Relaxed structures: P21/c Bi2O3(010) on R-3m GeSb2Te4(0001)

2 cells of Bi2O3(010) on 5 of GeSb2Te4(0001), with [001] along [10-10]; the film is strained by +2.5% and −4.9% in the plane and +2.1% along its normal. The learned potential PET-MAD placed the film on the substrate, for up to three pairs of terminations. DFT then relaxed up to 6 Å on each side of the interface, with the rest of the substrate held and the rest of the film rigid, and the same atoms of each slab alone.

The strained slab of P21/c Bi2O3(010) alone (40 Bi and 60 O atoms), relaxed in r2SCAN+rVV10:
100
Lattice="0 7.3783 0 -10.6496 -3.6891 0 0 0 33.6" pbc="T T F"
O -3.36 0.376 6.944
O -8.684 2.22 6.944
Bi -4.816 1.871 7.029
Bi -10.141 3.715 7.03
O -6.189 0.697 8.122
O -0.864 6.23 8.122
Bi -7.237 -1.555 8.204
Bi -1.912 3.979 8.205
O -0.852 1.662 8.395
O -6.178 3.507 8.395
O -8.971 -3.005 8.714
O -3.647 2.527 8.713
Bi -2.496 0.096 8.852
Bi -7.822 1.941 8.852
O -8.765 -0.293 8.998
O -3.44 5.242 8.998
O -6.359 -1.684 10.109
Bi -10.261 -1.581 10.055
O -1.034 3.85 10.11
Bi -4.935 3.952 10.055
O -0.986 0.151 11.057
O -6.31 1.995 11.057
Bi -4.925 0.331 11.166
Bi -10.249 2.176 11.166
O -3.492 1.601 12.273
O -8.817 3.445 12.273
Bi -7.717 -1.705 12.355
Bi -2.392 3.828 12.355
O -3.556 -1.206 12.49
O -8.881 0.639 12.49
O -6.088 -0.175 12.892
O -0.764 5.359 12.892
Bi -1.93 0.339 13.052
Bi -7.255 2.184 13.052
O -0.833 2.557 13.11
O -6.157 4.401 13.11
Bi -10.043 0.165 14.234
Bi -4.718 5.699 14.234
O -8.63 -1.529 14.372
O -3.305 4.005 14.372
O -3.304 0.319 15.125
O -8.629 2.164 15.125
Bi -4.719 2.013 15.261
Bi -10.044 3.857 15.261
Bi -7.252 -1.503 16.445
O -6.158 0.71 16.385
Bi -1.928 4.03 16.445
O -0.833 6.244 16.385
O -0.762 1.671 16.603
O -6.087 3.516 16.603
O -8.881 -3.05 17.005
O -3.556 2.484 17.005
O -8.81 -0.245 17.226
Bi -2.386 0.126 17.165
Bi -7.71 1.971 17.165
O -3.485 5.289 17.226
Bi -10.247 -1.544 18.345
Bi -4.922 3.989 18.345
O -6.338 -1.696 18.485
O -1.013 3.838 18.485
O -1.014 0.147 19.237
O -6.339 1.992 19.237
Bi -4.923 0.301 19.376
Bi -10.248 2.145 19.376
O -3.486 1.599 20.494
O -8.81 3.444 20.494
Bi -7.712 -1.718 20.556
Bi -2.387 3.816 20.556
O -3.556 -1.206 20.716
O -8.881 0.639 20.716
O -6.088 -0.175 21.118
O -0.764 5.359 21.118
Bi -1.93 0.339 21.278
Bi -7.255 2.184 21.278
O -0.833 2.557 21.336
O -6.157 4.401 21.336
Bi -10.044 0.14 22.442
Bi -4.719 5.674 22.442
O -8.656 -1.534 22.558
O -3.332 4 22.558
O -3.285 0.304 23.485
O -8.61 2.149 23.485
Bi -10.036 -3.469 23.557
Bi -4.711 2.064 23.557
O -6.218 0.765 24.587
O -0.893 6.298 24.587
Bi -7.148 -1.453 24.758
Bi -1.823 4.08 24.758
O -0.673 1.644 24.901
O -5.997 3.489 24.901
O -3.458 2.487 25.211
O -8.783 4.332 25.211
Bi -2.413 0.19 25.404
Bi -7.738 2.034 25.404
O -8.778 -0.221 25.501
O -3.453 5.313 25.501
Bi -10.162 -1.391 26.588
Bi -4.838 4.142 26.588
O -6.278 -1.729 26.668
O -0.953 3.805 26.668
